Relaxed structures: Cs2SeS2

One point defect at a time was put into Cs2SeS2: Se vacancy; Cs vacancy (site 1 of 2); Cs interstitial. The perfect cell has 40 atoms. Its lattice was held, and the atoms relaxed.

Cs2SeS2 (Cmc21), relaxed in r2SCAN:
{"group": "Cmc2_1", "cell": {"a": 7.792, "b": 11.188, "c": 8.207}, "sites": [["Cs", "4a", 0, 0.0713, 0.0016], ["Cs", "4a", 0, 0.3972, 0.215], ["S", "8b", 0.2266, 0.336, 0.8366], ["Se", "4a", 0, 0.2893, 0.6828]]}

Cs2SeS2 (Cmc21), relaxed in r2SCAN+rVV10:
{"group": "Cmc2_1", "cell": {"a": 7.65, "b": 11.098, "c": 8.014}, "sites": [["Cs", "4a", 0, 0.0694, 0.0028], ["Cs", "4a", 0, 0.4001, 0.2147], ["S", "8b", 0.2296, 0.3332, 0.8383], ["Se", "4a", 0, 0.2863, 0.6786]]}

A neutral Se vacancy in Cs2SeS2 (Cmc21), 40-atom cell, relaxed in r2SCAN:
39
Lattice="-7.7916 0 -8.2069 7.7916 0 -8.2069 -7.7916 -11.1882 0" pbc="T T T"
S -6.05 -7.374 -13.662
S -2.123 -1.833 -13.66
Cs -7.666 -10.42 -12.319
Cs -3.896 -4.808 -12.347
Se -3.896 -8.834 -10.786
Se 0.068 -3.228 -10.789
Cs -3.896 -1.178 -10.564
Cs -7.814 -6.746 -10.541
Cs 0.023 -6.746 -10.541
Cs 3.896 -1.16 -10.487
S -9.914 -9.391 -9.595
S -6.041 -3.778 -9.625
S -1.751 -3.778 -9.625
S -5.668 -9.34 -9.524
S -2.124 -9.34 -9.524
S 1.757 -3.755 -9.434
Cs -11.687 -6.395 -8.201
Cs -3.896 -6.381 -8.202
Cs -7.691 -0.819 -8.17
Cs -0.1 -0.819 -8.17
Se -7.765 -7.911 -6.707
Se -0.026 -7.911 -6.707
Se 3.896 -2.351 -6.717
Cs -11.687 -9.995 -6.504
Cs -3.896 -10.04 -6.434
Cs -7.601 -4.367 -6.373
Cs -0.19 -4.367 -6.373
S -9.533 -7.374 -5.456
S -4.962 -1.893 -5.519
S -2.829 -1.893 -5.519
S 2.123 -1.833 -5.453
S -6.002 -7.426 -5.429
S -1.789 -7.426 -5.429
Cs -7.917 -10.42 -4.112
Cs -3.896 -4.812 -4.011
Se -3.896 -8.855 -2.636
Se -0.068 -3.228 -2.582
S -5.669 -9.391 -1.388
S -1.757 -3.755 -1.227

A neutral Se vacancy in Cs2SeS2 (Cmc21), 40-atom cell, relaxed in PBEsol:
39
Lattice="-7.5812 0 -7.9293 7.5812 0 -7.9293 -7.5812 -11.0573 0" pbc="T T T"
S -5.859 -7.323 -13.177
S -2.028 -1.847 -13.182
Cs -7.481 -10.274 -11.893
Cs -3.791 -4.732 -11.941
Se -3.791 -8.693 -10.456
Se 0.103 -3.159 -10.46
Cs -7.616 -6.622 -10.195
Cs 0.035 -6.622 -10.195
Cs -3.791 -1.138 -10.196
Cs 3.791 -1.088 -10.13
S -9.603 -9.254 -9.25
S -5.864 -3.715 -9.301
S -1.718 -3.715 -9.301
S -5.561 -9.19 -9.179
S -2.02 -9.19 -9.179
S 1.775 -3.678 -9.073
Cs -11.372 -6.358 -7.925
Cs -3.791 -6.321 -7.929
Cs -7.458 -0.847 -7.873
Cs -0.123 -0.847 -7.873
Se -7.538 -7.853 -6.516
Se -0.043 -7.853 -6.516
Se 3.791 -2.356 -6.545
Cs -11.372 -9.899 -6.289
Cs -3.791 -9.973 -6.233
Cs -7.398 -4.365 -6.17
Cs -0.183 -4.365 -6.17
S -4.852 -1.884 -5.338
S -2.729 -1.884 -5.338
S 2.028 -1.847 -5.252
S -5.78 -7.37 -5.222
S -1.801 -7.37 -5.222
S -9.304 -7.323 -5.247
Cs -7.682 -10.274 -3.964
Cs -3.791 -4.732 -3.865
Se -3.791 -8.732 -2.592
Se -0.103 -3.159 -2.531
S -5.56 -9.254 -1.321
S -1.775 -3.678 -1.144

A neutral Se vacancy in Cs2SeS2 (Cmc21), 40-atom cell, relaxed in r2SCAN+rVV10:
39
Lattice="-7.6495 0 -8.0142 7.6495 0 -8.0142 -7.6495 -11.0984 0" pbc="T T T"
S -5.92 -7.337 -13.332
S -2.064 -1.846 -13.308
Cs -7.524 -10.364 -12.027
Cs -3.825 -4.79 -12.046
Se -3.825 -8.729 -10.562
Se 0.081 -3.166 -10.565
Cs -7.678 -6.66 -10.299
Cs 0.028 -6.66 -10.299
Cs -3.825 -1.147 -10.269
Cs 3.825 -1.115 -10.251
S -9.708 -9.286 -9.363
S -5.923 -3.73 -9.392
S -1.726 -3.73 -9.392
S -5.589 -9.238 -9.287
S -2.06 -9.238 -9.287
S 1.759 -3.692 -9.194
Cs -11.474 -6.333 -8.009
Cs -3.825 -6.293 -7.996
Cs -7.536 -0.801 -7.944
Cs -0.113 -0.801 -7.944
Se -7.623 -7.879 -6.586
Se -0.027 -7.879 -6.586
Se 3.825 -2.362 -6.579
Cs -11.474 -9.925 -6.356
Cs -3.825 -9.996 -6.287
Cs -7.465 -4.36 -6.224
Cs -0.184 -4.36 -6.224
S -4.89 -1.912 -5.434
S -2.759 -1.912 -5.434
S -5.869 -7.403 -5.291
S -1.781 -7.403 -5.291
S -9.379 -7.337 -5.318
S 2.064 -1.846 -5.294
Cs -7.775 -10.364 -4.013
Cs -3.825 -4.798 -3.909
Se -3.825 -8.761 -2.614
Se -0.081 -3.166 -2.551
S -5.591 -9.286 -1.349
S -1.759 -3.692 -1.18

A neutral Cs vacancy (site 1 of 2) in Cs2SeS2 (Cmc21), 40-atom cell, spin-polarized, relaxed in r2SCAN:
39
Lattice="-7.7916 0 -8.2069 7.7916 0 -8.2069 -7.7916 -11.1882 0" pbc="T T T"
S -6.007 -7.339 -13.715
S -2.128 -1.903 -13.648
Cs -7.802 -10.394 -12.3
Cs -3.896 -4.848 -12.3
Se -3.896 -8.881 -10.834
Se -7.667 -3.228 -10.688
Se -0.125 -3.228 -10.688
Cs -7.835 -6.728 -10.582
Cs 0.043 -6.728 -10.582
Cs 3.896 -1.346 -10.625
Cs -3.896 -1.165 -10.587
S -9.925 -9.37 -9.606
S -5.664 -9.397 -9.587
S -2.128 -9.397 -9.587
S -5.89 -3.786 -9.48
S -1.901 -3.786 -9.48
S 1.605 -3.706 -9.396
Cs -11.687 -6.245 -8.382
Cs -7.826 -0.741 -8.177
Cs 0.034 -0.741 -8.177
Cs -3.896 -6.475 -8.091
Se -7.845 -7.978 -6.752
Se 0.053 -7.978 -6.752
Se 3.896 -2.416 -6.702
Se -3.896 -2.328 -6.587
Cs -3.896 -10.127 -6.493
Cs -11.687 -9.892 -6.547
Cs -7.58 -4.445 -6.308
Cs -0.211 -4.445 -6.308
S -6.074 -7.588 -5.479
S -1.718 -7.588 -5.479
S -9.577 -7.339 -5.509
S -5.661 -1.602 -5.504
S -2.13 -1.602 -5.504
S 2.128 -1.903 -5.441
Cs -7.781 -10.394 -4.093
Se -3.896 -8.852 -2.655
S -5.658 -9.37 -1.399
S -1.605 -3.706 -1.189

A neutral Cs vacancy (site 1 of 2) in Cs2SeS2 (Cmc21), 40-atom cell, spin-polarized, relaxed in PBEsol:
39
Lattice="-7.5812 0 -7.9293 7.5812 0 -7.9293 -7.5812 -11.0573 0" pbc="T T T"
S -5.805 -7.304 -13.231
S -2.027 -1.911 -13.162
Cs -7.579 -10.254 -11.886
Cs -3.791 -4.769 -11.876
Se -3.791 -8.734 -10.494
Se -0.114 -3.162 -10.367
Cs 3.791 -1.278 -10.266
Cs -7.619 -6.607 -10.238
Cs 0.038 -6.607 -10.238
Cs -3.791 -1.093 -10.239
S -9.614 -9.218 -9.263
S -5.557 -9.238 -9.228
S -2.025 -9.238 -9.228
S -5.691 -3.682 -9.132
S -1.89 -3.682 -9.132
S 1.615 -3.653 -9.07
Cs -11.372 -6.203 -8.09
Cs -7.609 -0.756 -7.901
Cs 0.028 -0.756 -7.901
Cs -3.791 -6.403 -7.812
Se -7.617 -7.917 -6.559
Se 0.036 -7.917 -6.559
Se 3.791 -2.415 -6.511
Se -3.791 -2.337 -6.419
Cs -3.791 -10.045 -6.281
Cs -11.372 -9.844 -6.328
Cs -7.385 -4.439 -6.108
Cs -0.196 -4.439 -6.108
S -5.858 -7.515 -5.262
S -1.723 -7.515 -5.262
S -9.357 -7.304 -5.302
S -5.554 -1.64 -5.296
S -2.027 -1.64 -5.296
S 2.027 -1.911 -5.233
Cs -7.584 -10.254 -3.956
Se -3.791 -8.711 -2.609
Se 0.114 -3.162 -2.437
S -5.549 -9.218 -1.333
S -1.615 -3.653 -1.141

A neutral Cs vacancy (site 1 of 2) in Cs2SeS2 (Cmc21), 40-atom cell, spin-polarized, relaxed in r2SCAN+rVV10:
39
Lattice="-7.6495 0 -8.0142 7.6495 0 -8.0142 -7.6495 -11.0984 0" pbc="T T T"
S -5.885 -7.328 -13.385
S -2.066 -1.916 -13.317
Cs -7.662 -10.324 -12.005
Cs -3.825 -4.83 -11.997
Se -3.825 -8.761 -10.613
Se -0.107 -3.165 -10.489
Cs -7.694 -6.641 -10.34
Cs 0.045 -6.641 -10.34
Cs 3.825 -1.259 -10.34
Cs -3.825 -1.12 -10.338
S -9.722 -9.268 -9.365
S -5.584 -9.272 -9.346
S -2.066 -9.272 -9.346
S -5.782 -3.707 -9.248
S -1.867 -3.707 -9.248
S 1.623 -3.662 -9.204
Cs -11.474 -6.206 -8.172
Cs -7.679 -0.725 -7.98
Cs 0.029 -0.725 -7.98
Cs -3.825 -6.387 -7.896
Se -7.674 -7.941 -6.621
Se 0.025 -7.941 -6.621
Se 3.825 -2.429 -6.578
Cs -11.474 -9.874 -6.382
Se -3.825 -2.38 -6.426
Cs -3.825 -10.069 -6.345
Cs -7.459 -4.446 -6.17
Cs -0.19 -4.446 -6.17
S -9.414 -7.328 -5.371
S -5.921 -7.535 -5.324
S -1.729 -7.535 -5.324
S 2.066 -1.916 -5.303
S -5.583 -1.651 -5.335
S -2.067 -1.651 -5.335
Cs -7.637 -10.324 -3.99
Se -3.825 -8.754 -2.627
Se 0.107 -3.165 -2.475
S -5.577 -9.268 -1.351
S -1.623 -3.662 -1.19

A neutral Cs interstitial in Cs2SeS2 (Cmc21), 40-atom cell, relaxed in r2SCAN:
41
Lattice="-7.7916 0 -8.2069 7.7916 0 -8.2069 -7.7916 -11.1882 0" pbc="T T T"
S -6.087 -6.996 -13.77
S -2.296 -1.932 -13.715
Cs -4.973 -10.008 -13.147
Cs -8.504 -10.469 -12.355
Cs -3.894 -4.803 -12.211
Se -0.139 -3.249 -10.81
Cs -4.143 -1.106 -10.763
Cs -7.595 -6.567 -10.675
Se -3.568 -8.711 -10.397
Cs -0.12 -6.804 -10.423
Cs 3.951 -1.235 -10.325
S -9.973 -8.708 -10.013
S -5.635 -9.307 -9.632
S 1.624 -3.863 -9.537
S -6.035 -3.636 -9.475
S -1.952 -3.445 -9.466
S -1.913 -9.56 -9.164
Cs 0.497 -0.914 -8.313
Cs -11.765 -6.322 -8.203
Cs -4.073 -6.191 -7.965
Cs -7.682 -0.913 -7.986
Cs -10.563 -10.549 -7.555
Se -7.922 -8.101 -6.722
Se -0.014 -7.915 -6.69
Se 3.676 -2.472 -6.704
Cs -4.087 -10.061 -6.472
Cs -0.331 -4.361 -6.456
Cs -7.987 -4.603 -6.397
Se -4.221 -2.335 -6.399
S -9.796 -7.771 -5.486
S -1.857 -7.461 -5.487
S -6.22 -7.569 -5.357
S 1.92 -1.943 -5.397
S -2.36 -1.78 -5.233
S -6.008 -2.1 -5.021
Cs -7.909 -10.459 -3.937
Cs -3.96 -4.911 -3.93
Se -4.198 -8.681 -2.78
Se -0.053 -3.137 -2.525
S -1.794 -3.788 -1.272
S -5.665 -9.4 -1.218

A neutral Cs interstitial in Cs2SeS2 (Cmc21), 40-atom cell, relaxed in PBEsol:
41
Lattice="-7.5812 0 -7.9293 7.5812 0 -7.9293 -7.5812 -11.0573 0" pbc="T T T"
S -5.911 -6.952 -13.327
S -2.201 -1.966 -13.231
Cs -4.932 -9.924 -12.69
Cs -8.353 -10.344 -11.927
Cs -3.803 -4.744 -11.802
Se -0.111 -3.188 -10.507
Cs -4.047 -1.076 -10.401
Cs -7.367 -6.425 -10.341
Se -3.461 -8.599 -10.08
Cs -0.093 -6.681 -10.094
Cs 3.839 -1.17 -9.985
S -9.589 -8.567 -9.587
S -5.52 -9.153 -9.269
S 1.634 -3.776 -9.187
S -1.931 -3.384 -9.157
S -5.834 -3.563 -9.126
S -1.8 -9.387 -8.813
Cs 0.424 -0.913 -8.028
Cs -11.425 -6.251 -7.932
Cs -3.967 -6.148 -7.704
Cs -7.48 -0.91 -7.708
Cs -10.313 -10.41 -7.261
Se -7.679 -8.025 -6.506
Se -0.066 -7.868 -6.518
Se 3.568 -2.494 -6.525
Cs -3.991 -10.007 -6.266
Cs -0.338 -4.367 -6.269
Cs -7.75 -4.586 -6.193
Se -4.118 -2.335 -6.219
S -1.889 -7.41 -5.27
S -9.544 -7.695 -5.249
S 1.814 -1.981 -5.198
S -5.969 -7.515 -5.129
S -2.247 -1.792 -5.057
S -5.899 -2.098 -4.812
Cs -7.685 -10.325 -3.801
Cs -3.842 -4.821 -3.797
Se -3.989 -8.555 -2.728
Se -0.046 -3.06 -2.485
S -5.514 -9.245 -1.193
S -1.785 -3.685 -1.206

A neutral Cs interstitial in Cs2SeS2 (Cmc21), 40-atom cell, relaxed in r2SCAN+rVV10:
41
Lattice="-7.6495 0 -8.0142 7.6495 0 -8.0142 -7.6495 -11.0984 0" pbc="T T T"
S -5.987 -7.003 -13.37
S -2.179 -1.897 -13.299
Cs -4.893 -10.028 -13.132
Cs -8.291 -10.311 -11.871
Cs -3.767 -4.801 -11.854
Se -0.153 -3.171 -10.585
Cs -4.154 -1.054 -10.518
Se -3.619 -8.646 -10.329
Cs -7.395 -6.444 -10.349
Cs -0.106 -6.735 -10.242
Cs 3.825 -1.178 -10.156
S -9.866 -8.353 -9.735
S -5.618 -9.249 -9.42
S 1.596 -3.857 -9.333
S -5.894 -3.568 -9.179
S -1.944 -3.272 -9.19
S -1.96 -9.365 -9.019
Cs 0.607 -0.967 -8.035
Cs -11.608 -6.161 -7.92
Cs -3.947 -6.215 -7.819
Cs -7.607 -0.85 -7.764
Cs -10.225 -10.57 -7.561
Se -7.774 -8.081 -6.643
Se -0.031 -7.888 -6.548
Se 3.706 -2.497 -6.531
Cs -3.995 -10.033 -6.303
Cs -0.37 -4.397 -6.298
Se -4.095 -2.368 -6.323
Cs -7.862 -4.608 -6.246
S -9.643 -7.791 -5.378
S -6.08 -7.544 -5.265
S -1.864 -7.459 -5.323
S 1.91 -2.097 -5.223
S -2.255 -1.77 -5.136
S -5.878 -2.162 -4.932
Cs -7.758 -10.395 -3.846
Cs -3.819 -4.908 -3.821
Se -4.222 -8.549 -2.671
Se -0.026 -3.059 -2.464
S -1.783 -3.648 -1.199
S -5.615 -9.306 -1.054
